Relaxed structures: Fm-3m CsF(100) on P63/mmc MoSe2(0001)

5 cells of CsF(100) on 9 of MoSe2(0001), with [001] along [1-100]; the film is strained by +0.1% and −3.7% in the plane and +1.1% along its normal. The learned potential PET-MAD placed the film on the substrate, for up to three pairs of terminations. DFT then relaxed up to 6 Å on each side of the interface, with the rest of the substrate held and the rest of the film rigid, and the same atoms of each slab alone.

The interface (35 Cs, 35 F, 36 Mo and 72 Se atoms), relaxed in r2SCAN+rVV10:
178
Lattice="0 5.733 0 -14.8948 -2.8665 0 0 0 60.48" pbc="T T F"
Se -13.235 -1.911 7.879
Se -14.89 0.955 7.879
Se -11.58 0.955 7.879
Se -8.27 0.955 7.879
Se -4.96 0.955 7.879
Se -1.65 0.955 7.879
Se -9.925 3.822 7.879
Se -6.615 3.822 7.879
Se -3.305 3.822 7.879
Mo -14.892 -0.956 9.534
Mo -11.582 -0.956 9.534
Mo -8.272 -0.956 9.534
Mo -13.237 1.91 9.534
Mo -9.927 1.91 9.534
Mo -6.617 1.91 9.534
Mo -3.307 1.91 9.534
Mo -4.962 4.777 9.534
Mo -1.652 4.777 9.534
Se -13.237 -1.913 11.183
Se -14.892 0.954 11.183
Se -11.582 0.954 11.183
Se -8.273 0.954 11.183
Se -4.963 0.954 11.183
Se -1.653 0.954 11.183
Se -9.928 3.821 11.183
Se -6.617 3.821 11.183
Se -3.308 3.82 11.183
Se -11.585 -0.955 14.468
Se -8.275 -0.956 14.468
Se -4.965 -0.956 14.468
Se -13.24 1.911 14.468
Se -9.93 1.911 14.468
Se -6.62 1.911 14.468
Se -3.31 1.911 14.468
Se 0 1.911 14.468
Se -1.655 4.777 14.468
Mo -13.24 -1.911 16.127
Mo -9.93 -1.911 16.127
Mo -11.585 0.955 16.127
Mo -8.275 0.955 16.127
Mo -4.965 0.955 16.127
Mo -1.655 0.955 16.127
Mo -6.62 3.822 16.127
Mo -3.31 3.822 16.127
Mo 0 3.822 16.127
Se -11.585 -0.955 17.786
Se -8.275 -0.956 17.786
Se -4.965 -0.956 17.786
Se -13.24 1.911 17.786
Se -9.93 1.911 17.786
Se -6.62 1.911 17.786
Se -3.31 1.911 17.786
Se 0 1.911 17.786
Se -1.655 4.777 17.786
Se -13.24 -1.911 21.031
Se -9.93 -1.911 21.031
Se -11.585 0.955 21.031
Se -8.275 0.955 21.031
Se -4.965 0.955 21.031
Se -1.655 0.955 21.031
Se -6.62 3.822 21.031
Se -3.31 3.822 21.031
Se 0 3.822 21.031
Mo -11.585 -0.955 22.69
Mo -8.275 -0.956 22.69
Mo -4.965 -0.956 22.69
Mo -13.24 1.911 22.69
Mo -9.93 1.911 22.69
Mo -6.62 1.911 22.69
Mo -3.31 1.911 22.69
Mo 0 1.911 22.69
Mo -1.655 4.777 22.69
Se -13.24 -1.911 24.349
Se -9.93 -1.911 24.349
Se -11.585 0.955 24.349
Se -8.275 0.955 24.349
Se -4.965 0.955 24.349
Se -1.655 0.955 24.349
Se -6.62 3.822 24.349
Se -3.31 3.822 24.349
Se 0 3.822 24.349
Se -11.59 -0.961 27.629
Se -8.279 -0.96 27.627
Se -13.242 1.905 27.629
Se -9.934 1.906 27.626
Se -6.622 1.906 27.626
Se -3.315 1.906 27.627
Se -0.003 1.907 27.627
Se -4.967 4.772 27.629
Se -1.657 4.773 27.627
Mo -13.246 -1.917 29.286
Mo -11.586 0.95 29.286
Mo -8.278 0.953 29.282
Mo -4.969 0.951 29.285
Mo -1.659 0.952 29.283
Mo -9.933 3.817 29.283
Mo -6.625 3.816 29.283
Mo -3.311 3.815 29.284
Mo -0.003 3.817 29.284
Se -11.59 -0.967 30.937
Se -8.28 -0.953 30.934
Se -13.242 1.901 30.939
Se -9.929 1.908 30.94
Se -6.626 1.906 30.94
Se -3.314 1.903 30.94
Se -0.009 1.911 30.939
Se -4.968 4.766 30.934
Se -1.655 4.779 30.936
Cs -14.069 -2.405 34.414
Cs -11.091 0.477 34.412
Cs -5.131 0.483 34.409
Cs -8.114 3.313 34.416
Cs -2.154 3.32 34.415
F -14.072 0.462 34.472
F -8.112 0.45 34.476
F -2.155 0.455 34.474
F -11.093 3.341 34.476
F -5.136 3.346 34.476
F -14.057 -2.414 37.408
Cs -2.142 0.449 37.417
Cs -14.055 0.453 37.414
F -11.076 0.464 37.405
Cs -8.096 0.451 37.415
F -5.119 0.461 37.405
Cs -11.078 3.331 37.417
F -8.099 3.317 37.407
Cs -5.12 3.327 37.414
F -2.14 3.315 37.407
Cs -14.054 -2.41 40.416
F -14.054 0.457 40.416
Cs -11.075 0.457 40.416
F -8.096 0.457 40.416
Cs -5.117 0.457 40.416
F -2.138 0.457 40.416
F -11.075 3.323 40.416
Cs -8.096 3.323 40.416
F -5.117 3.323 40.416
Cs -2.138 3.323 40.416
F -14.054 -2.41 43.423
Cs -14.054 0.457 43.423
F -11.075 0.457 43.423
Cs -8.096 0.457 43.423
F -5.117 0.457 43.423
Cs -2.138 0.457 43.423
Cs -11.075 3.323 43.423
F -8.096 3.323 43.423
Cs -5.117 3.323 43.423
F -2.138 3.323 43.423
Cs -14.054 -2.41 46.43
F -14.054 0.457 46.43
Cs -11.075 0.457 46.43
F -8.096 0.457 46.43
Cs -5.117 0.457 46.43
F -2.138 0.457 46.43
F -11.075 3.323 46.43
Cs -8.096 3.323 46.43
F -5.117 3.323 46.43
Cs -2.138 3.323 46.43
Cs -14.046 0.464 49.445
Cs -8.088 0.464 49.445
Cs -2.13 0.464 49.445
Cs -11.067 3.331 49.445
Cs -5.109 3.331 49.445
F -14.057 -2.4 49.522
F -11.078 0.467 49.522
F -5.12 0.467 49.522
F -8.099 3.333 49.522
F -2.142 3.333 49.522
F -14.059 0.458 52.363
F -8.101 0.458 52.363
F -2.143 0.458 52.363
F -11.08 3.325 52.363
F -5.122 3.325 52.363
Cs -14.055 -2.409 52.492
Cs -11.076 0.458 52.492
Cs -5.118 0.458 52.492
Cs -8.097 3.325 52.492
Cs -2.139 3.324 52.492

The strained slab of Fm-3m CsF(100) alone (35 Cs and 35 F atoms), relaxed in r2SCAN+rVV10:
70
Lattice="0 5.733 0 -14.8948 -2.8665 0 0 0 32" pbc="T T F"
Cs -14.044 -2.399 6.918
Cs -11.065 0.461 6.92
Cs -5.107 0.461 6.926
Cs -8.085 3.331 6.913
Cs -2.129 3.327 6.91
F -8.09 0.466 7.046
F -2.13 0.46 7.05
F -14.046 0.468 7.051
F -11.067 3.328 7.053
F -5.109 3.328 7.052
F -14.059 -2.396 9.902
F -11.076 0.459 9.905
F -5.12 0.46 9.907
F -8.098 3.333 9.897
F -2.139 3.327 9.897
Cs -14.046 0.468 9.988
Cs -8.091 0.464 9.985
Cs -2.133 0.458 9.985
Cs -11.068 3.323 9.992
Cs -5.109 3.325 9.993
Cs -14.045 -2.41 13.013
F -14.045 0.456 13.013
Cs -11.066 0.456 13.013
F -8.087 0.456 13.013
Cs -5.108 0.456 13.013
F -2.129 0.456 13.013
F -11.066 3.323 13.013
Cs -8.087 3.323 13.013
F -5.108 3.323 13.013
Cs -2.129 3.323 13.013
F -14.045 -2.41 16.02
Cs -14.045 0.456 16.02
F -11.066 0.456 16.02
Cs -8.087 0.456 16.02
F -5.108 0.456 16.02
Cs -2.129 0.456 16.02
Cs -11.066 3.323 16.02
F -8.087 3.323 16.02
Cs -5.108 3.323 16.02
F -2.129 3.323 16.02
Cs -14.045 -2.41 19.027
F -14.045 0.456 19.027
Cs -11.066 0.456 19.027
F -8.087 0.456 19.027
Cs -5.108 0.456 19.027
F -2.129 0.456 19.027
F -11.066 3.323 19.027
Cs -8.087 3.323 19.027
F -5.108 3.323 19.027
Cs -2.129 3.323 19.027
Cs -14.037 0.464 22.042
Cs -8.079 0.464 22.042
Cs -2.121 0.464 22.042
Cs -11.058 3.33 22.042
Cs -5.1 3.33 22.042
F -14.048 -2.4 22.12
F -11.069 0.466 22.12
F -5.111 0.466 22.12
F -8.09 3.333 22.12
F -2.132 3.333 22.12
F -14.05 0.458 24.96
F -8.091 0.458 24.96
F -2.134 0.458 24.96
F -11.07 3.324 24.96
F -5.113 3.324 24.96
Cs -14.046 -2.409 25.09
Cs -11.067 0.457 25.09
Cs -5.109 0.457 25.09
Cs -8.088 3.324 25.09
Cs -2.13 3.324 25.09
